Relaxed structures: P42/mnm MgF2(110) on Fm-3m HfO2(110)

3 cells of MgF2(110) on 3 of HfO2(110), with [1-10] along [1-1-2]; the film is strained by −3.9% and −4.9% in the plane and +1.6% along its normal. The learned potential PET-MAD placed the film on the substrate, for up to three pairs of terminations. DFT then relaxed up to 6 Å on each side of the interface, with the rest of the substrate held and the rest of the film rigid, and the same atoms of each slab alone.

The interface (72 F, 33 Hf, 36 Mg and 66 O atoms), relaxed in r2SCAN+rVV10:
207
Lattice="3.5624 5.0379 0 -7.1247 5.0379 0 0 0 53.76" pbc="T T F"
O -5.343 3.824 7.338
O -1.781 3.824 7.338
O 1.782 3.824 7.338
O -5.343 6.25 7.341
O -1.781 6.25 7.341
O 1.782 6.25 7.341
Hf -3.561 5.034 7.596
Hf 0.001 5.034 7.596
Hf -3.561 10.072 7.596
Hf -1.779 2.517 8.993
Hf -5.342 7.554 8.993
Hf -1.779 7.554 8.993
O 0.001 1.262 9.165
O -3.56 3.763 9.164
O 0.002 3.763 9.164
O -3.561 6.3 9.165
O 0.001 6.3 9.165
O -3.56 8.801 9.164
O -1.78 1.262 10.945
O -5.343 3.783 10.945
O -1.781 3.783 10.945
O 1.782 3.783 10.945
O -5.343 6.3 10.945
O -1.78 6.3 10.945
Hf -0.001 0 11.017
Hf -3.563 5.038 11.017
Hf -0.001 5.038 11.017
O 0 1.26 12.731
Hf -1.781 2.519 12.731
Hf 1.781 2.519 12.731
O -3.562 3.778 12.731
O 0 3.779 12.731
O -3.562 6.297 12.731
O 0 6.297 12.731
Hf -1.781 7.557 12.731
O -3.562 8.816 12.731
Hf 0 0 14.512
O -1.781 1.259 14.512
O -5.344 3.778 14.512
O -1.781 3.778 14.512
O 1.781 3.779 14.512
Hf -3.562 5.038 14.512
Hf 0 5.038 14.512
O -5.343 6.297 14.512
O -1.781 6.297 14.512
O 0 1.26 16.293
Hf -1.781 2.519 16.293
Hf 1.781 2.519 16.293
O -3.562 3.778 16.293
O 0 3.779 16.293
O -3.562 6.297 16.293
O 0 6.297 16.293
Hf -1.781 7.557 16.293
O -3.562 8.816 16.293
Hf 0 0 18.074
O -1.781 1.259 18.074
O -5.344 3.778 18.074
O -1.781 3.778 18.074
O 1.781 3.779 18.074
Hf -3.562 5.038 18.074
Hf 0 5.038 18.074
O -5.343 6.297 18.074
O -1.781 6.297 18.074
O 0 1.26 19.855
Hf -1.781 2.519 19.855
Hf 1.781 2.519 19.855
O -3.562 3.778 19.855
O 0 3.779 19.855
O -3.562 6.297 19.855
O 0 6.297 19.855
Hf -1.781 7.557 19.855
O -3.562 8.816 19.855
O -5.297 6.022 21.407
O -1.715 3.632 21.584
Hf -7.02 5.043 21.588
Hf -3.568 4.995 21.633
O 1.556 3.534 21.721
Hf -0.018 5 21.663
O -1.85 6.131 21.674
O 1.808 6.118 21.685
O -1.7 8.619 21.783
O 0.201 1.407 23.295
Hf -1.743 2.463 23.32
O -3.736 8.987 23.338
O -0.056 6.548 23.354
O -3.782 6.454 23.455
Hf -1.922 7.423 23.517
O -3.099 4.028 23.633
Hf 1.713 2.788 23.724
O -0.12 3.986 23.709
O -5.401 3.901 24.874
Hf 0.023 0.146 25.002
O -1.637 1.401 25.017
Hf -3.764 5.153 25.151
O -1.873 6.055 25.236
O 1.96 3.932 25.43
Hf 0.12 5.322 25.375
O -5.418 6.438 25.467
O -0.39 4.019 26.633
F -3.933 4.113 26.951
F 0.018 0.274 27.12
Mg 1.314 2.777 27.117
F 0.915 6.555 27.219
F -3.003 7.933 27.845
F -4.847 6.183 28.183
F 1.487 4.261 28.422
F -0.121 2.402 28.524
Mg -3.495 2.748 28.499
Mg -5.875 4.553 28.492
F -1.098 6.263 28.51
Mg -1.253 0.904 28.592
Mg -0.51 4.328 28.613
Mg -2.996 6.241 28.749
F -2.439 4.302 28.801
F 0.045 0.125 29.846
F -4.737 3.639 29.753
F -2.403 1.804 29.857
F 1.916 2.731 30.614
F -0.468 4.472 30.565
F -2.888 6.179 30.624
F -0.421 2.071 31.826
Mg 0.71 3.562 31.836
F -2.776 3.75 31.795
Mg 0.08 0.23 31.87
Mg -2.307 1.901 31.887
Mg -4.669 3.601 31.876
F 1.748 5.113 31.916
Mg -1.688 5.265 31.91
F -5.143 5.424 31.851
F -0.64 6.807 31.875
Mg -4.095 6.975 31.924
F -2.98 8.474 31.925
F 1.859 2.745 33.219
F -0.516 4.424 33.219
F -2.891 6.103 33.219
F 0.078 0.227 33.88
F -2.297 1.907 33.88
F -4.672 3.586 33.88
Mg -1.109 1.067 35.196
F -0.036 2.587 35.198
Mg -3.484 2.746 35.196
Mg 1.86 2.746 35.196
F -2.411 4.267 35.198
Mg -5.859 4.426 35.196
Mg -0.515 4.425 35.196
F 1.38 4.584 35.195
F -4.786 5.946 35.198
Mg -2.89 6.105 35.196
F -0.995 6.263 35.195
F -3.37 7.943 35.195
F 0.078 0.226 36.513
F -2.297 1.905 36.513
F -4.672 3.584 36.513
F 1.859 2.746 37.174
F -0.516 4.426 37.174
F -2.891 6.105 37.174
Mg 0.079 0.227 38.49
Mg -2.296 1.906 38.49
F -0.401 2.065 38.489
Mg -4.671 3.586 38.49
Mg 0.672 3.586 38.49
F -2.776 3.744 38.489
F 1.745 5.106 38.492
Mg -1.703 5.265 38.49
F -5.151 5.424 38.489
F -0.63 6.786 38.492
Mg -4.078 6.944 38.49
F -3.005 8.465 38.492
F 1.859 2.745 39.807
F -0.516 4.424 39.807
F -2.891 6.103 39.807
F 0.078 0.227 40.468
F -2.297 1.907 40.468
F -4.672 3.586 40.468
Mg -1.091 1.092 41.745
F -0.019 2.609 41.695
Mg -3.466 2.771 41.745
F -2.393 4.288 41.695
Mg -5.841 4.451 41.745
F -4.768 5.968 41.695
Mg 1.863 2.75 41.863
Mg -0.512 4.429 41.863
F 1.395 4.607 41.935
Mg -2.887 6.108 41.863
F -0.98 6.286 41.935
F -3.355 7.966 41.935
F 0.172 0.359 43.059
F -2.203 2.039 43.059
F -4.577 3.718 43.059
F 1.72 2.549 43.862
F -0.655 4.228 43.862
F -3.029 5.907 43.862
F 1.747 5.104 44.834
F -0.628 6.784 44.834
F -3.003 8.463 44.834
Mg 0.075 0.221 44.96
Mg -2.3 1.901 44.96
Mg -4.675 3.58 44.96
Mg 0.66 3.568 45.279
Mg -1.715 5.247 45.279
Mg -4.09 6.927 45.279
F -0.464 1.977 45.539
F -2.839 3.656 45.539
F -5.214 5.336 45.539
F 2.027 2.983 46.437
F -0.348 4.662 46.437
F -2.723 6.341 46.437

The strained slab of P42/mnm MgF2(110) alone (72 F and 36 Mg atoms), relaxed in r2SCAN+rVV10:
108
Lattice="3.5624 5.0379 0 -7.1247 5.0379 0 0 0 33.6" pbc="T T F"
F 0.241 0.469 7.2
F -2.134 2.148 7.2
F -4.509 3.827 7.2
F 1.317 4.508 8.11
F -1.058 6.188 8.11
F -3.433 7.867 8.11
Mg -1.122 1.06 8.348
Mg -3.497 2.739 8.348
Mg -5.872 4.418 8.348
Mg 1.852 2.747 8.667
Mg -0.523 4.426 8.667
Mg -2.898 6.105 8.667
F -0.037 2.595 8.801
F -2.411 4.274 8.801
F -4.786 5.953 8.801
F 3.497 5.073 9.774
F 1.122 6.753 9.774
F -1.253 8.432 9.774
F 1.95 2.886 10.574
F -0.425 4.565 10.574
F -2.8 6.244 10.574
F -0.389 2.096 11.71
F -2.764 3.776 11.71
F -5.139 5.455 11.71
Mg 0.078 0.237 11.773
Mg -2.297 1.917 11.772
Mg -4.672 3.596 11.772
Mg 0.688 3.619 11.89
F 1.761 5.136 11.945
Mg -1.687 5.298 11.89
F -0.614 6.816 11.945
Mg -4.062 6.978 11.89
F -2.989 8.495 11.945
F 1.856 2.752 13.173
F -0.519 4.432 13.173
F -2.894 6.111 13.173
F 0.075 0.235 13.835
F -2.3 1.914 13.835
F -4.675 3.594 13.835
F 1.377 4.591 15.149
F -0.998 6.271 15.149
F -3.373 7.95 15.149
Mg -1.112 1.075 15.151
F -0.039 2.595 15.152
Mg -3.487 2.754 15.151
Mg 1.857 2.754 15.151
F -2.414 4.274 15.152
Mg -5.862 4.433 15.151
Mg -0.518 4.433 15.151
F -4.789 5.954 15.152
Mg -2.893 6.112 15.151
F 0.075 0.233 16.467
F -2.3 1.913 16.467
F -4.675 3.592 16.467
F 1.856 2.754 17.128
F -0.519 4.433 17.128
F -2.894 6.113 17.128
Mg 0.075 0.235 18.445
Mg -2.3 1.914 18.445
F -0.404 2.073 18.443
Mg -4.675 3.593 18.445
Mg 0.669 3.594 18.445
F -2.779 3.752 18.443
F 1.742 5.114 18.446
Mg -1.706 5.273 18.445
F -5.154 5.431 18.443
F -0.633 6.793 18.446
Mg -4.081 6.952 18.445
F -3.008 8.473 18.446
F 1.856 2.752 19.761
F -0.519 4.432 19.761
F -2.894 6.111 19.761
F 0.075 0.235 20.423
F -2.3 1.914 20.423
F -4.675 3.594 20.423
F -0.022 2.617 21.65
F -2.397 4.296 21.65
F -4.772 5.976 21.65
Mg -1.095 1.1 21.699
Mg -3.47 2.779 21.699
Mg -5.845 4.458 21.699
Mg 1.859 2.757 21.817
Mg -0.515 4.437 21.817
Mg -2.89 6.116 21.817
F 1.392 4.615 21.89
F -0.983 6.294 21.89
F -3.358 7.973 21.89
F 0.169 0.367 23.013
F -2.206 2.046 23.013
F -4.581 3.726 23.013
F 1.717 2.556 23.816
F -0.658 4.236 23.816
F -3.033 5.915 23.816
F 1.743 5.112 24.788
F -0.632 6.791 24.788
F -3.006 8.47 24.788
Mg 0.072 0.229 24.915
Mg -2.303 1.908 24.915
Mg -4.678 3.587 24.915
Mg 0.656 3.576 25.233
Mg -1.718 5.255 25.233
Mg -4.093 6.934 25.233
F -0.467 1.984 25.493
F -2.842 3.664 25.493
F -5.217 5.343 25.493
F 2.024 2.99 26.391
F -0.351 4.67 26.391
F -2.726 6.349 26.391
